Relaxed structures: I4/mmm In(101) on Cmcm Zr3AlN(010)

6 cells of In(101) on 2 of Zr3AlN(010), with [010] along [100]; the film is strained by +3.9% and +1.6% in the plane and −4.7% along its normal. The learned potential PET-MAD placed the film on the substrate, for up to three pairs of terminations. DFT then relaxed up to 6 Å on each side of the interface, with the rest of the substrate held and the rest of the film rigid, and the same atoms of each slab alone.

The interface (8 Al, 30 In, 8 N and 24 Zr atoms), relaxed in r2SCAN+rVV10:
70
Lattice="3.3612 0 0 0 17.9653 0 0 0 35.84" pbc="T T F"
Al 1.68 6.731 6.671
Al 1.68 15.714 6.671
Al 3.359 2.246 6.842
Al 3.359 11.229 6.842
Zr 3.359 4.887 8.118
Zr 3.36 8.582 8.115
Zr 3.359 13.869 8.118
Zr 3.36 17.565 8.115
Zr 1.68 2.244 9.106
Zr 1.68 11.227 9.106
N 1.677 4.5 9.576
N 1.68 8.968 9.571
N 1.677 13.482 9.576
N 1.68 17.951 9.571
Zr 1.682 6.735 10.108
Zr 1.682 15.718 10.108
Zr 0.001 0.373 11.042
Zr 3.36 4.118 11.045
Zr 0.001 9.356 11.042
Zr 3.36 13.101 11.045
Al 1.676 2.243 12.44
Al 3.361 6.735 12.421
Al 1.684 11.225 12.44
Al 0.001 15.717 12.421
Zr 1.676 4.917 13.911
Zr 1.683 8.55 13.91
Zr 1.685 13.899 13.911
Zr 1.677 17.532 13.91
Zr 3.351 2.24 14.694
Zr 0.009 11.223 14.693
N 0.008 13.448 15.35
N 3.354 0.016 15.351
N 3.352 4.465 15.35
N 0.006 8.998 15.35
Zr 3.359 6.731 15.994
Zr 0.001 15.714 15.994
Zr 1.667 0.555 16.74
Zr 1.664 3.922 16.739
Zr 1.693 9.538 16.739
Zr 1.696 12.905 16.738
In 3.342 2.238 18.708
In 0.017 11.221 18.707
In 3.318 5.291 18.914
In 0.004 8.161 18.915
In 0.041 14.274 18.913
In 3.353 17.143 18.916
In 1.437 5.178 21.424
In 1.827 8.31 21.412
In 1.917 14.163 21.421
In 1.529 17.291 21.414
In 2.791 2.202 21.53
In 0.571 11.186 21.53
In 0.843 1 23.936
In 2.524 3.994 23.936
In 0.843 6.988 23.936
In 2.524 9.982 23.936
In 0.843 12.976 23.936
In 2.524 15.971 23.936
In 0.848 2.962 26.454
In 2.528 5.956 26.454
In 0.848 8.95 26.454
In 2.528 11.944 26.454
In 0.848 14.938 26.454
In 2.528 17.933 26.454
In 2.534 1.939 29.085
In 0.854 4.933 29.085
In 2.534 7.927 29.085
In 0.854 10.921 29.085
In 2.534 13.915 29.085
In 0.854 16.91 29.085

The slab of Cmcm Zr3AlN(010) alone (8 Al, 8 N and 24 Zr atoms), relaxed in r2SCAN+rVV10:
40
Lattice="3.3612 0 0 0 17.9653 0 0 0 23.04" pbc="T T F"
Al 1.68 6.731 6.513
Al 1.68 15.714 6.513
Al 3.359 2.246 6.684
Al 3.359 11.229 6.684
Zr 3.359 4.887 7.96
Zr 3.36 8.582 7.956
Zr 3.359 13.869 7.96
Zr 3.36 17.565 7.956
Zr 1.68 2.244 8.947
Zr 1.68 11.227 8.947
N 1.677 4.5 9.418
N 1.68 8.968 9.413
N 1.677 13.482 9.418
N 1.68 17.951 9.413
Zr 1.682 6.735 9.95
Zr 1.682 15.718 9.95
Zr 0.001 0.373 10.883
Zr 3.36 4.118 10.886
Zr 0.001 9.356 10.883
Zr 3.36 13.101 10.886
Al 1.681 2.244 12.281
Al 0 6.738 12.285
Al 1.681 11.227 12.281
Al 0 15.72 12.285
Zr 1.681 4.892 13.72
Zr 1.681 8.582 13.72
Zr 1.681 13.875 13.72
Zr 1.681 17.565 13.72
Zr 0 2.246 14.576
Zr 0 11.229 14.576
N 0 0.03 15.212
N 0 4.463 15.211
N 0 9.012 15.212
N 0 13.445 15.211
Zr 0 6.737 15.682
Zr 0 15.72 15.682
Zr 1.681 0.539 16.533
Zr 1.681 3.954 16.533
Zr 1.681 9.522 16.533
Zr 1.681 12.936 16.533

The strained slab of I4/mmm In(101) alone (30 In atoms), relaxed in r2SCAN+rVV10:
30
Lattice="3.3612 0 0 0 17.9653 0 0 0 24" pbc="T T F"
In 2.526 0.093 6.966
In 0.846 3.088 6.966
In 2.526 6.082 6.966
In 0.846 9.076 6.966
In 2.526 12.07 6.966
In 0.846 15.064 6.966
In 2.527 2.022 9.538
In 0.847 5.017 9.538
In 2.527 8.011 9.538
In 0.847 11.005 9.538
In 2.527 13.999 9.538
In 0.847 16.993 9.538
In 0.846 0.96 11.996
In 2.527 3.954 11.996
In 0.846 6.949 11.996
In 2.527 9.943 11.996
In 0.846 12.937 11.996
In 2.527 15.931 11.996
In 0.851 2.922 14.513
In 2.531 5.916 14.513
In 0.851 8.911 14.513
In 2.531 11.905 14.513
In 0.851 14.899 14.513
In 2.531 17.893 14.513
In 2.537 1.899 17.144
In 0.857 4.893 17.144
In 2.537 7.887 17.144
In 0.857 10.882 17.144
In 2.537 13.876 17.144
In 0.857 16.87 17.144

The interface (8 Al, 30 In, 8 N and 24 Zr atoms), relaxed in r2SCAN+rVV10:
70
Lattice="3.3612 0 0 0 17.9653 0 0 0 38.4" pbc="T T F"
Al 1.681 6.735 7.632
Al 1.681 15.718 7.632
Zr 3.358 4.944 9.198
Zr 3.36 8.534 9.194
Zr 3.358 13.927 9.198
Zr 3.36 17.516 9.194
Zr 1.678 2.246 10.172
Zr 1.678 11.228 10.172
N 1.677 4.509 10.624
N 1.677 8.962 10.624
N 1.677 13.492 10.624
N 1.677 17.945 10.624
Zr 1.682 6.735 11.191
Zr 1.682 15.718 11.191
Zr 3.361 0.385 12.085
Zr 0 4.105 12.086
Zr 3.361 9.368 12.085
Zr 0 13.088 12.086
Al 1.681 2.246 13.544
Al 0 6.737 13.477
Al 1.681 11.228 13.544
Al 0 15.72 13.477
Zr 1.682 4.864 14.936
Zr 1.683 8.61 14.934
Zr 1.683 13.845 14.903
Zr 1.681 17.596 14.892
Zr 0 2.246 15.868
Zr 0.005 11.228 15.857
N 3.361 0 16.373
N 0.002 4.474 16.414
N 0.006 9.001 16.416
N 0.007 13.456 16.396
Zr 0.004 6.739 16.832
Zr 0.001 15.713 16.788
Zr 1.677 0.406 17.806
Zr 1.69 9.443 17.849
Zr 1.69 13.049 17.827
Zr 1.683 4.053 17.86
In 1.683 15.709 19.329
Al 3.351 2.147 19.364
In 1.677 6.723 19.364
Al 0.014 11.324 19.432
In 3.341 8.855 20.633
In 3.349 4.574 20.659
In 1.534 0.213 20.888
In 1.7 13.202 20.939
In 1.486 2.702 23.03
In 3.315 11.388 22.983
In 1.593 8.536 23.167
In 0.97 14.905 23.178
In 3.281 5.838 23.258
In 3.186 17.721 23.328
In 3.23 1.725 25.719
In 1.55 4.719 25.719
In 3.23 7.713 25.719
In 1.55 10.708 25.719
In 3.23 13.702 25.719
In 1.55 16.696 25.719
In 1.554 0.693 28.236
In 3.235 3.687 28.236
In 1.554 6.681 28.236
In 3.235 9.675 28.236
In 1.554 12.67 28.236
In 3.235 15.664 28.236
In 1.56 2.664 30.867
In 3.24 5.658 30.867
In 1.56 8.652 30.867
In 3.24 11.647 30.867
In 1.56 14.641 30.867
In 3.24 17.635 30.867

The slab of Cmcm Zr3AlN(010) alone (8 Al, 8 N and 24 Zr atoms), relaxed in r2SCAN+rVV10:
40
Lattice="3.3612 0 0 0 17.9653 0 0 0 25.6" pbc="T T F"
Al 1.681 6.735 6.92
Al 1.681 15.718 6.92
Zr 3.358 4.944 8.486
Zr 3.36 8.534 8.482
Zr 3.358 13.927 8.486
Zr 3.36 17.516 8.482
Zr 1.678 2.246 9.461
Zr 1.678 11.228 9.461
N 1.677 4.509 9.913
N 1.677 8.962 9.912
N 1.677 13.492 9.913
N 1.677 17.945 9.912
Zr 1.682 6.735 10.48
Zr 1.682 15.718 10.48
Zr 3.361 0.385 11.374
Zr 0 4.105 11.375
Zr 3.361 9.368 11.374
Zr 0 13.088 11.375
Al 1.681 2.246 12.833
Al 0 6.737 12.765
Al 1.681 11.228 12.833
Al 0 15.72 12.765
Zr 1.68 4.883 14.187
Zr 1.68 8.591 14.187
Zr 1.68 13.865 14.187
Zr 1.68 17.574 14.187
Zr 0 2.246 15.152
Zr 0 11.228 15.152
N 0 0.002 15.694
N 0 4.49 15.694
N 0 8.984 15.694
N 0 13.472 15.694
Zr 0 6.737 16.075
Zr 0 15.72 16.075
Zr 1.68 0.44 17.109
Zr 1.68 4.052 17.109
Zr 1.68 9.422 17.109
Zr 1.68 13.035 17.109
Al 0 2.246 18.612
Al 0 11.229 18.612

The interface (8 Al, 30 In, 8 N and 24 Zr atoms), relaxed in r2SCAN+rVV10:
70
Lattice="3.3612 0 0 0 17.9653 0 0 0 35.84" pbc="T T F"
Zr 1.68 5.086 6.908
Zr 1.682 8.388 6.91
Zr 1.68 14.069 6.908
Zr 1.682 17.37 6.91
Zr 0 2.245 7.755
Zr 0 11.228 7.755
N 3.36 4.558 8.244
N 0.001 8.918 8.243
N 3.36 13.54 8.244
N 0.001 17.901 8.243
Zr 0.003 6.738 8.959
Zr 0.003 15.72 8.959
Zr 1.683 0.404 9.721
Zr 1.681 4.088 9.718
Zr 1.683 9.387 9.721
Zr 1.681 13.071 9.718
Al 0.002 2.247 11.171
Al 1.683 6.736 11.211
Al 0.002 11.229 11.171
Al 1.683 15.718 11.211
Zr 0.002 4.86 12.581
Zr 3.361 8.614 12.578
Zr 0.002 13.843 12.581
Zr 0.005 17.596 12.578
Zr 1.685 2.246 13.479
Zr 1.681 11.229 13.479
N 1.688 0.017 14.051
N 1.684 4.474 14.056
N 1.678 8.999 14.051
N 1.681 13.457 14.056
Zr 1.68 6.737 14.525
Zr 1.686 15.72 14.525
Zr 0.011 0.458 15.492
Zr 0.006 4.034 15.501
Zr 3.355 9.44 15.491
Zr 3.359 13.017 15.502
Al 3.359 6.74 16.841
Al 0.009 15.722 16.841
Al 1.675 2.243 17.103
Al 1.691 11.225 17.101
In 1.674 8.665 18.146
In 1.697 17.648 18.147
In 1.681 4.811 18.153
In 1.689 13.794 18.153
In 3.099 2.253 19.695
In 0.287 11.235 19.698
In 3.348 6.751 20.055
In 0.045 15.735 20.056
In 1.216 0.238 21.428
In 1.286 4.298 21.392
In 2.181 9.217 21.426
In 2.112 13.284 21.391
In 0.865 2.272 23.934
In 2.546 5.266 23.934
In 0.865 8.26 23.934
In 2.546 11.254 23.934
In 0.865 14.248 23.934
In 2.546 17.243 23.934
In 2.55 1.239 26.451
In 0.869 4.234 26.451
In 2.55 7.228 26.451
In 0.869 10.222 26.451
In 2.55 13.216 26.451
In 0.869 16.21 26.451
In 0.875 0.216 29.082
In 2.556 3.211 29.082
In 0.875 6.205 29.082
In 2.556 9.199 29.082
In 0.875 12.193 29.082
In 2.556 15.187 29.082

The slab of Cmcm Zr3AlN(010) alone (8 Al, 8 N and 24 Zr atoms), relaxed in r2SCAN+rVV10:
40
Lattice="3.3612 0 0 0 17.9653 0 0 0 23.04" pbc="T T F"
Zr 1.68 5.086 6.506
Zr 1.682 8.388 6.508
Zr 1.68 14.069 6.506
Zr 1.682 17.37 6.508
Zr 0 2.245 7.353
Zr 0 11.228 7.353
N 3.36 4.558 7.842
N 0.001 8.918 7.842
N 3.36 13.54 7.842
N 0.001 17.901 7.842
Zr 0.003 6.738 8.557
Zr 0.003 15.72 8.557
Zr 1.683 0.404 9.319
Zr 1.681 4.088 9.317
Zr 1.683 9.387 9.319
Zr 1.681 13.071 9.317
Al 0.002 2.247 10.769
Al 1.683 6.736 10.81
Al 0.002 11.229 10.769
Al 1.683 15.718 10.81
Zr 0.002 4.855 12.167
Zr 0.002 8.618 12.166
Zr 0.002 13.838 12.167
Zr 0.002 17.601 12.166
Zr 1.682 2.245 13.105
Zr 1.682 11.228 13.105
N 1.682 0.01 13.659
N 1.682 4.481 13.659
N 1.682 8.992 13.659
N 1.682 13.463 13.659
Zr 1.682 6.737 14.095
Zr 1.682 15.719 14.095
Zr 0.002 0.412 15.101
Zr 0.002 4.078 15.101
Zr 0.002 9.395 15.101
Zr 0.002 13.061 15.101
Al 0.002 6.737 16.308
Al 0.002 15.72 16.308
Al 1.682 2.245 16.537
Al 1.682 11.228 16.537
